Relaxed crystal structures

LiTiRhSn (F-43m), relaxed in r2SCAN:
{"group": "F-43m", "cell": {"a": 6.26}, "sites": [["Ti", "4a", 0, 0, 0], ["Sn", "4b", 0.5, 0.5, 0.5], ["Rh", "4c", 0.25, 0.25, 0.25], ["Li", "4d", 0.75, 0.75, 0.75]]}

MgTiRuSn (F-43m), relaxed in r2SCAN:
{"group": "F-43m", "cell": {"a": 6.411}, "sites": [["Ti", "4a", 0, 0, 0], ["Sn", "4b", 0.5, 0.5, 0.5], ["Ru", "4c", 0.25, 0.25, 0.25], ["Mg", "4d", 0.75, 0.75, 0.75]]}

MgTi2Rh2Sn2 (I-42d), relaxed in r2SCAN:
{"group": "I-42d", "cell": {"a": 6.334, "c": 12.276}, "sites": [["Mg", "4a", 0, 0, 0], ["Rh", "8c", 0, 0, 0.2385], ["Sn", "8d", 0.2775, 0.25, 0.125], ["Ti", "8d", 0.7299, 0.25, 0.125]]}

MgTi2Ir2Sn2 (I-42d), relaxed in r2SCAN:
{"group": "I-42d", "cell": {"a": 6.342, "c": 12.318}, "sites": [["Mg", "4a", 0, 0, 0], ["Ir", "8c", 0, 0, 0.238], ["Sn", "8d", 0.2792, 0.25, 0.125], ["Ti", "8d", 0.7324, 0.25, 0.125]]}

Ti2Ir2ZnSn2 (I-42d), relaxed in r2SCAN:
{"group": "I-42d", "cell": {"a": 6.379, "c": 11.952}, "sites": [["Zn", "4a", 0, 0, 0], ["Ir", "8c", 0, 0, 0.2342], ["Sn", "8d", 0.281, 0.25, 0.125], ["Ti", "8d", 0.7379, 0.25, 0.125]]}

Ti2Ir2ZnSn2 (P-4m2), relaxed in r2SCAN:
{"group": "P-4m2", "cell": {"a": 4.343, "c": 6.471}, "sites": [["Zn", "1a", 0, 0, 0], ["Ir", "1b", 0.5, 0.5, 0], ["Ir", "1d", 0, 0, 0.5], ["Sn", "2g", 0, 0.5, 0.2664], ["Ti", "2g", 0, 0.5, 0.7366]]}

Ti2Ir2ZnSn2 (R3m), relaxed in r2SCAN:
{"group": "R3m", "cell": {"a": 4.431, "c": 21.485}, "sites": [["Zn", "3a", 0, 0, 0], ["Ti", "3a", 0, 0, 0.13], ["Ir", "3a", 0, 0, 0.2542], ["Sn", "3a", 0, 0, 0.3836], ["Ti", "3a", 0, 0, 0.6216], ["Ir", "3a", 0, 0, 0.7487], ["Sn", "3a", 0, 0, 0.8723]]}
